Relaxed structures: Cmcm CaSO4(010) on P2/c ScTaO4(010)

1 cell of CaSO4(010) on 2 of ScTaO4(010), with [001] along [101]; the film is strained by +4.2% and −2.7% in the plane and −0.1% along its normal. The learned potential PET-MAD placed the film on the substrate, for up to three pairs of terminations. DFT then relaxed up to 6 Å on each side of the interface, with the rest of the substrate held and the rest of the film rigid, and the same atoms of each slab alone.

The interface (12 Ca, 112 O, 12 S, 16 Sc and 16 Ta atoms), relaxed in r2SCAN+rVV10:
168
Lattice="-4.6735 5.1068 0 -4.9332 -5.1068 0 0 0 56" pbc="T T F"
O -3.641 -2.82 7.423
O -6.046 0.28 7.424
O -1.242 0.28 7.424
O -3.511 2.287 7.423
Sc -4.843 -1.269 8.033
Sc -4.713 3.837 8.033
Ta -7.182 1.281 8.511
Ta -2.379 1.281 8.511
O -6.194 -2.278 9.043
O -8.296 -0.264 9.048
O -3.493 -0.264 9.048
O -6.064 2.829 9.043
O -3.544 -2.838 10.195
O -6.137 0.292 10.197
O -1.334 0.292 10.197
O -3.414 2.269 10.195
Ta -7.237 -1.275 10.655
Ta -2.434 -1.275 10.655
Sc -4.9 -3.831 11.415
Sc -4.771 1.276 11.415
O -5.994 -2.083 11.811
O -8.484 -0.47 11.812
O -3.68 -0.47 11.812
O -5.865 3.024 11.811
O -3.746 -3.035 13.089
O -5.926 0.482 13.089
O -1.123 0.482 13.089
O -3.616 2.072 13.089
Sc -4.836 -1.277 13.444
Sc -4.706 3.83 13.444
Ta -7.173 1.277 14.269
Ta -2.369 1.277 14.269
O -6.214 -2.226 14.678
O -8.261 -0.328 14.678
O -3.458 -0.328 14.678
O -6.084 2.881 14.678
O -3.523 -2.881 15.875
O -6.149 0.328 15.875
O -1.346 0.328 15.875
O -3.393 2.226 15.875
Ta -7.238 -1.277 16.283
Ta -2.434 -1.277 16.283
Sc -4.901 -3.83 17.108
Sc -4.771 1.277 17.108
O -5.991 -2.072 17.463
O -8.484 -0.482 17.463
O -3.681 -0.482 17.463
O -5.861 3.035 17.463
O -3.746 -3.035 18.764
O -5.926 0.482 18.764
O -1.123 0.482 18.764
O -3.616 2.072 18.764
Sc -4.836 -1.277 19.12
Sc -4.706 3.83 19.12
Ta -7.173 1.277 19.944
Ta -2.369 1.277 19.944
O -6.214 -2.226 20.353
O -8.261 -0.328 20.353
O -3.458 -0.328 20.353
O -6.084 2.881 20.353
O -3.523 -2.881 21.55
O -6.149 0.328 21.55
O -1.346 0.328 21.55
O -3.393 2.226 21.55
Ta -7.238 -1.277 21.959
Ta -2.434 -1.277 21.959
Sc -4.901 -3.83 22.783
Sc -4.771 1.277 22.783
O -5.991 -2.072 23.139
O -8.484 -0.482 23.139
O -3.681 -0.482 23.139
O -5.861 3.035 23.139
O -3.756 -3.024 24.442
O -5.939 0.49 24.432
O -1.117 0.468 24.437
O -3.605 2.066 24.428
Sc -4.837 -1.265 24.786
Sc -4.705 3.818 24.808
Ta -7.181 1.287 25.609
Ta -2.365 1.263 25.6
O -6.203 -2.236 26
O -8.265 -0.316 26.01
O -3.455 -0.314 26.016
O -6.106 2.874 26.02
O -6.107 0.302 27.195
O -3.426 2.252 27.182
O -3.58 -2.888 27.284
O -1.31 0.348 27.265
Ta -7.199 -1.301 27.605
Ta -2.464 -1.256 27.694
Sc -4.779 1.305 28.328
Sc -4.901 -3.846 28.444
O -6.145 -2.215 28.843
O -8.33 -0.382 28.809
O -3.57 -0.326 28.846
O -5.982 2.95 28.795
O -5.817 0.604 30.279
O -3.962 2.13 30.322
O -4.568 -4.171 30.902
Ca -7.587 -0.972 30.9
S -4.938 1.403 31.157
O -6.095 -2.474 31.656
O -5.742 2.336 31.972
S -5.192 -3.515 32.097
O -4.212 0.525 32.098
Ca -2.627 -1.116 32.347
O -0.96 0.559 32.916
O -4.128 -2.935 32.969
O -6.741 -0.127 33.268
O -3.477 3.25 33.273
S -7.517 -1.046 34.119
Ca -5.01 1.463 34.16
O -3.516 -0.288 34.454
O -6.463 3.225 34.456
O -6.633 -1.908 34.949
O -8.314 -0.259 35.097
Ca -5.121 -3.631 35.32
S -2.655 -1.083 35.354
O -3.455 -1.974 36.215
O -1.856 -0.193 36.215
O -5.8 0.583 36.36
O -4.192 2.356 36.362
Ca -7.462 -1.084 37.206
S -4.996 1.469 37.226
O -5.995 -2.845 37.55
O -8.931 0.673 37.547
O -4.123 0.679 38.118
O -5.869 2.261 38.118
S -5.124 -3.636 38.44
Ca -2.658 -1.081 38.459
O -4.322 -2.747 39.303
O -0.988 0.58 39.303
O -3.333 3.136 39.448
O -6.659 -0.198 39.451
S -7.462 -1.085 40.314
Ca -4.995 1.469 40.295
O -3.529 -0.291 40.638
O -6.465 3.226 40.636
O -6.589 -1.874 41.206
O -8.335 -0.292 41.206
Ca -5.124 -3.635 41.548
S -2.658 -1.082 41.528
O -3.455 -1.974 42.392
O -1.856 -0.193 42.392
O -5.8 0.583 42.537
O -4.192 2.356 42.539
Ca -7.463 -1.083 43.432
S -4.996 1.468 43.394
O -5.952 -2.796 43.732
O -8.973 0.627 43.73
O -4.133 0.664 44.291
O -5.862 2.269 44.293
S -5.125 -3.638 44.624
Ca -2.659 -1.084 44.694
O -4.276 -2.798 45.494
O -1.04 0.628 45.494
O -6.577 -0.288 45.722
O -3.421 3.219 45.726
Ca -5 1.465 46.354
S -7.464 -1.087 46.622
O -3.512 -0.246 46.851
O -6.481 3.183 46.853
O -6.675 -1.99 47.471
O -8.251 -0.182 47.472
Ca -5.127 -3.64 47.691
S -2.662 -1.086 47.765
O -3.52 -1.971 48.556
O -1.807 -0.201 48.561

The strained slab of Cmcm CaSO4(010) alone (12 Ca, 48 O and 12 S atoms), relaxed in r2SCAN+rVV10:
72
Lattice="-4.6735 5.1068 0 -4.9332 -5.1068 0 0 0 32" pbc="T T F"
O -5.874 0.608 6.82
O -4.159 2.377 6.816
S -5.015 1.493 7.611
Ca -7.48 -1.062 7.687
O -5.926 -2.708 7.904
O -9.028 0.588 7.906
O -4.162 0.654 8.524
O -5.866 2.333 8.526
S -5.142 -3.615 8.754
Ca -2.679 -1.062 9.023
O -1.101 0.693 9.649
O -4.253 -2.818 9.655
O -6.629 -0.221 9.884
O -3.392 3.204 9.881
Ca -5.014 1.495 10.682
S -7.478 -1.062 10.753
O -1.807 -1.857 11.084
O -3.544 -0.26 11.084
O -6.653 -1.903 11.646
O -8.308 -0.222 11.644
Ca -5.141 -3.612 11.945
S -2.675 -1.058 11.982
O -3.474 -1.949 12.837
O -1.875 -0.168 12.838
O -5.819 0.608 12.983
O -4.212 2.381 12.985
Ca -7.481 -1.059 13.829
S -5.015 1.494 13.848
O -4.277 -4.409 14.17
O -6.015 -2.82 14.173
O -4.142 0.704 14.741
O -5.888 2.286 14.741
S -5.143 -3.611 15.062
Ca -2.677 -1.056 15.082
O -4.342 -2.722 15.926
O -1.007 0.605 15.926
O -6.678 -0.173 16.074
O -3.352 3.161 16.071
S -7.482 -1.06 16.937
Ca -5.014 1.494 16.918
O -1.811 -1.856 17.259
O -3.548 -0.266 17.261
O -6.609 -1.849 17.829
O -8.355 -0.267 17.829
Ca -5.144 -3.61 18.171
S -2.677 -1.057 18.151
O -3.474 -1.949 19.014
O -1.875 -0.168 19.015
O -5.819 0.608 19.16
O -4.212 2.381 19.162
S -5.016 1.493 20.017
Ca -7.482 -1.058 20.055
O -4.319 -4.455 20.353
O -5.971 -2.771 20.355
O -4.152 0.689 20.914
O -5.881 2.294 20.916
S -5.144 -3.613 21.247
Ca -2.678 -1.059 21.317
O -4.295 -2.773 22.116
O -1.059 0.653 22.117
O -6.596 -0.263 22.345
O -3.441 3.244 22.349
Ca -5.019 1.49 22.977
S -7.484 -1.062 23.245
O -3.532 -0.221 23.473
O -6.5 3.208 23.476
O -6.694 -1.965 24.093
O -8.27 -0.157 24.094
Ca -5.146 -3.615 24.313
S -2.681 -1.061 24.388
O -3.54 -1.946 25.179
O -1.826 -0.176 25.184
